Relaxed structures from a DFT study of Ni on Hf's site in HfO2 (P21/c)

They can include metastable forms, forms that only their symmetry keeps from distorting, and reference structures, such as a clean host or a free molecule. Many lattices were held, and may come from another functional. Learned potentials proposed many of the starting structures, and made any amorphous part.

A supercell with the defect (47 Hf, 1 Ni and 96 O atoms), relaxed in HSE06:
144
Lattice="-4.2489 10.3633 -5.2169 4.2489 10.3633 5.2169 11.0918 -5.1816 -5.2374" pbc="T T T"
Hf 7.738 5.4 -8.917
O 6.159 6.511 -7.94
O 6.639 3.866 -7.675
O 6.635 9.031 -7.729
O 8.497 6.067 -7.057
O 8.489 11.258 -7.061
O 8.475 0.888 -7.044
O 3.36 6.031 -7.017
Hf 5.057 10.148 -6.775
Hf 5.086 4.978 -6.717
Hf 7.274 2.381 -6.291
Hf 7.312 7.548 -6.303
Hf 2.186 7.564 -6.311
O 9.021 -1.711 -6.03
O 3.906 3.416 -5.988
O 8.974 3.494 -6.015
O 3.907 8.637 -6.034
O -1.194 8.657 -6.017
O 9.011 8.657 -6.021
O 10.859 1.258 -5.373
O 10.859 6.428 -5.353
O 0.63 11.614 -5.351
O 5.74 11.619 -5.353
O 10.849 -3.926 -5.344
O 5.594 1.323 -5.331
O 0.648 6.419 -5.341
O 5.76 6.405 -5.334
O 10.855 11.621 -5.338
O 1.114 9.097 -5.107
O 6.206 9.097 -5.119
O 6.08 3.827 -5.013
O 8.036 1.703 -4.46
Ni 4.541 2.707 -4.434
O 2.961 6.869 -4.447
O 8.051 6.881 -4.44
O -2.18 12.064 -4.424
O 2.937 12.086 -4.424
O 8.054 12.067 -4.445
Hf 9.762 2.81 -4.161
Hf 4.645 13.174 -4.154
Hf 9.75 -2.354 -4.139
Hf -0.444 7.973 -4.134
Hf 4.657 7.983 -4.141
Hf 9.75 7.974 -4.146
Hf -0.472 13.165 -4.121
Hf 9.752 13.17 -4.137
Hf 11.987 0.213 -3.712
Hf 6.809 0.289 -3.689
Hf 1.839 5.33 -3.732
Hf 6.84 5.351 -3.663
Hf 11.99 5.385 -3.717
Hf 1.769 10.586 -3.71
Hf 6.859 10.575 -3.719
Hf 11.979 10.58 -3.703
Hf 6.874 15.765 -3.699
O 3.612 4.152 -3.505
O 8.557 -0.859 -3.421
O 8.596 4.301 -3.417
O -1.642 9.468 -3.399
O 3.474 9.476 -3.417
O 8.573 9.482 -3.417
O 8.564 14.635 -3.361
O 3.481 14.681 -3.414
O 10.416 1.336 -2.752
O 5.294 1.502 -2.798
O 0.237 6.481 -2.749
O 5.31 6.537 -2.733
O 10.442 6.513 -2.744
O 0.202 11.687 -2.728
O 5.287 11.691 -2.737
O 10.414 11.704 -2.72
O 5.32 16.897 -2.734
O 5.77 -1.295 -2.504
O 0.678 3.839 -2.508
O 10.907 3.846 -2.518
O 0.672 9.005 -2.5
O 5.784 9.036 -2.502
O 10.881 9.031 -2.506
O 0.663 14.212 -2.472
O 5.786 14.208 -2.499
O 5.966 4.029 -2.297
O 2.557 5.999 -1.889
O 2.49 0.87 -1.815
O 7.583 0.884 -1.822
O 7.675 6.119 -1.837
O 12.739 6.063 -1.835
O 2.507 11.226 -1.812
O 7.594 11.245 -1.847
O 2.506 16.423 -1.81
Hf 4.212 -0.189 -1.533
Hf 4.276 4.894 -1.549
Hf -0.894 4.97 -1.535
Hf 9.339 4.977 -1.544
Hf -0.89 10.131 -1.528
Hf 4.215 10.129 -1.535
Hf 9.296 10.149 -1.548
Hf -0.896 15.328 -1.513
Hf 4.215 15.33 -1.531
Hf 1.326 2.378 -1.082
Hf 6.431 2.424 -1.112
Hf 11.552 2.378 -1.102
Hf 1.356 7.507 -1.124
Hf 6.44 7.546 -1.095
Hf 11.56 7.566 -1.104
Hf 1.327 12.731 -1.082
Hf 6.393 12.713 -1.111
Hf 1.335 17.924 -1.074
O 3.039 3.458 -0.79
O 8.192 3.463 -0.802
O 13.262 3.483 -0.792
O 3.052 8.617 -0.82
O 8.137 8.668 -0.796
O 3.047 13.823 -0.801
O 4.895 6.407 -0.124
O 9.996 6.465 -0.129
O 4.908 11.609 -0.11
O 0.234 3.927 0.113
O 10.482 3.939 0.107
O 0.237 9.086 0.101
O 5.344 9.102 0.116
O 10.453 9.172 0.09
O 0.234 14.281 0.127
O 5.353 14.264 0.097
O 0.233 19.464 0.137
O 5.33 3.897 0.168
O 2.093 6.859 0.755
O 7.191 6.904 0.797
O 12.3 6.895 0.79
O 2.084 12.064 0.792
O 7.215 12.109 0.761
O 2.084 17.25 0.794
Hf 3.791 7.976 1.074
Hf 8.902 8.006 1.065
Hf 3.781 13.171 1.089
Hf 6.006 5.399 1.524
Hf 6.024 10.579 1.533
O 2.597 4.291 1.832
O 2.609 9.463 1.814
O 7.727 9.506 1.801
O 2.599 14.661 1.816
O 4.445 6.522 2.498
O 4.439 11.695 2.49
O 4.934 9.04 2.725
Hf 3.356 10.15 3.697
